Relaxed crystal structures

CaSn2Se4F2 (P-3m1), relaxed in r2SCAN:
{"group": "P-3m1", "cell": {"a": 3.772, "c": 19.555}, "sites": [["Ca", "1a", 0, 0, 0], ["Sn", "2d", "1/3", "2/3", 0.3115], ["Se", "2c", 0, 0, 0.3931], ["Se", "2d", "1/3", "2/3", 0.7701], ["F", "2d", "1/3", "2/3", 0.9568]]}

CaSn2Se4F2 (R-3m), relaxed in r2SCAN:
{"group": "R-3m", "cell": {"a": 3.79, "c": 50.614}, "sites": [["Ca", "3a", 0, 0, 0], ["Sn", "6c", 0, 0, 0.4349], ["Se", "6c", 0, 0, 0.0703], ["Se", "6c", 0, 0, 0.2004], ["F", "6c", 0, 0, 0.3498]]}

CaSn2Se4F2 (P-3m1), relaxed in r2SCAN:
{"group": "P-3m1", "cell": {"a": 3.836, "c": 130.198}, "sites": [["Ca", "2d", "1/3", "2/3", 0.0121], ["Ca", "2c", 0, 0, 0.0363], ["Ca", "2d", "1/3", "2/3", 0.9395], ["Ca", "2d", "1/3", "2/3", 0.0846], ["F", "2d", "1/3", "2/3", 0.994], ["F", "2c", 0, 0, 0.0182], ["F", "2d", "1/3", "2/3", 0.0302], ["F", "2d", "1/3", "2/3", 0.9577], ["F", "2c", 0, 0, 0.0544], ["F", "2d", "1/3", "2/3", 0.0666], ["F", "2d", "1/3", "2/3", 0.9215], ["F", "2c", 0, 0, 0.0907], ["Sn", "2c", 0, 0, 0.1236], ["Sn", "2c", 0, 0, 0.1738], ["Sn", "2c", 0, 0, 0.224], ["Sn", "2c", 0, 0, 0.2742], ["Sn", "2c", 0, 0, 0.3244], ["Sn", "2c", 0, 0, 0.3745], ["Sn", "2c", 0, 0, 0.4247], ["Sn", "2c", 0, 0, 0.4749], ["Se", "2d", "1/3", "2/3", 0.1116], ["Se", "2d", "1/3", "2/3", 0.1617], ["Se", "2d", "1/3", "2/3", 0.2119], ["Se", "2d", "1/3", "2/3", 0.2621], ["Se", "2d", "1/3", "2/3", 0.3123], ["Se", "2d", "1/3", "2/3", 0.3624], ["Se", "2d", "1/3", "2/3", 0.4126], ["Se", "2d", "1/3", "2/3", 0.4628], ["Se", "2d", "1/3", "2/3", 0.8643], ["Se", "2d", "1/3", "2/3", 0.8141], ["Se", "2d", "1/3", "2/3", 0.7639], ["Se", "2d", "1/3", "2/3", 0.7137], ["Se", "2d", "1/3", "2/3", 0.6635], ["Se", "2d", "1/3", "2/3", 0.6134], ["Se", "2d", "1/3", "2/3", 0.5632], ["Se", "2d", "1/3", "2/3", 0.513]]}

CaSn2Se4F2 (C2/m), relaxed in r2SCAN:
{"group": "C2/m", "cell": {"a": 19.431, "b": 3.763, "c": 6.154, "beta": 103.08}, "sites": [["Ca", "2a", 0, 0, 0], ["Sn", "4i", 0.6639, 0, -0.078], ["F", "4i", 0.5699, 0, 0.086], ["Se", "4i", 0.0942, 0, 0.6665], ["Se", "4i", 0.2166, 0, 0.2327]]}

CaSn2Se4F2 (Aea2), relaxed in r2SCAN:
{"group": "Aea2", "cell": {"a": 6.208, "b": 6.207, "c": 21.26}, "sites": [["Sn", "4a", 0, 0, 0], ["Sn", "4a", 0, 0, 0.8098], ["Ca", "4a", 0, 0, 0.1933], ["Se", "8b", 0.1356, 0.6358, 0.0812], ["Se", "8b", 0.1351, 0.3645, 0.8916], ["F", "8b", 0.2351, 0.2603, 0.2285]]}

CaSn2Se4F2 (C2/m), relaxed in r2SCAN:
{"group": "C2/m", "cell": {"a": 13.006, "b": 4.028, "c": 10.168, "beta": 114.19}, "sites": [["Ca", "2a", 0, 0, 0], ["Sn", "4i", 0.3425, 0, 0.2591], ["F", "4i", 0.1922, 0, 0.084], ["Se", "4i", 0.5145, 0, 0.217], ["Se", "4i", 0.8142, 0, 0.3953]]}

CaSn2Se4F2 (P-3m1), relaxed in r2SCAN:
{"group": "P-3m1", "cell": {"a": 3.781, "c": 17.151}, "sites": [["Ca", "1a", 0, 0, 0], ["Sn", "2c", 0, 0, 0.3074], ["Se", "2d", "1/3", "2/3", 0.2146], ["Se", "2d", "1/3", "2/3", 0.5997], ["F", "2d", "1/3", "2/3", 0.9512]]}

CaSn2Se4F2 (R-3m), relaxed in r2SCAN+rVV10:
{"group": "R-3m", "cell": {"a": 3.778, "c": 48.774}, "sites": [["Ca", "3a", 0, 0, 0], ["Sn", "6c", 0, 0, 0.4355], ["Se", "6c", 0, 0, 0.0698], ["Se", "6c", 0, 0, 0.1985], ["F", "6c", 0, 0, 0.3504]]}

CaSn2Se4F2 (R-3m), relaxed in r2SCAN:
{"group": "R-3m", "cell": {"a": 3.818, "c": 99.14}, "sites": [["Ca", "6c", 0, 0, 0.1508], ["Sn", "6c", 0, 0, 0.0331], ["Sn", "6c", 0, 0, 0.4326], ["Se", "6c", 0, 0, 0.1151], ["Se", "6c", 0, 0, 0.25], ["Se", "6c", 0, 0, 0.3162], ["Se", "6c", 0, 0, 0.3824], ["F", "6c", 0, 0, 0.1744], ["F", "6c", 0, 0, 0.476]]}
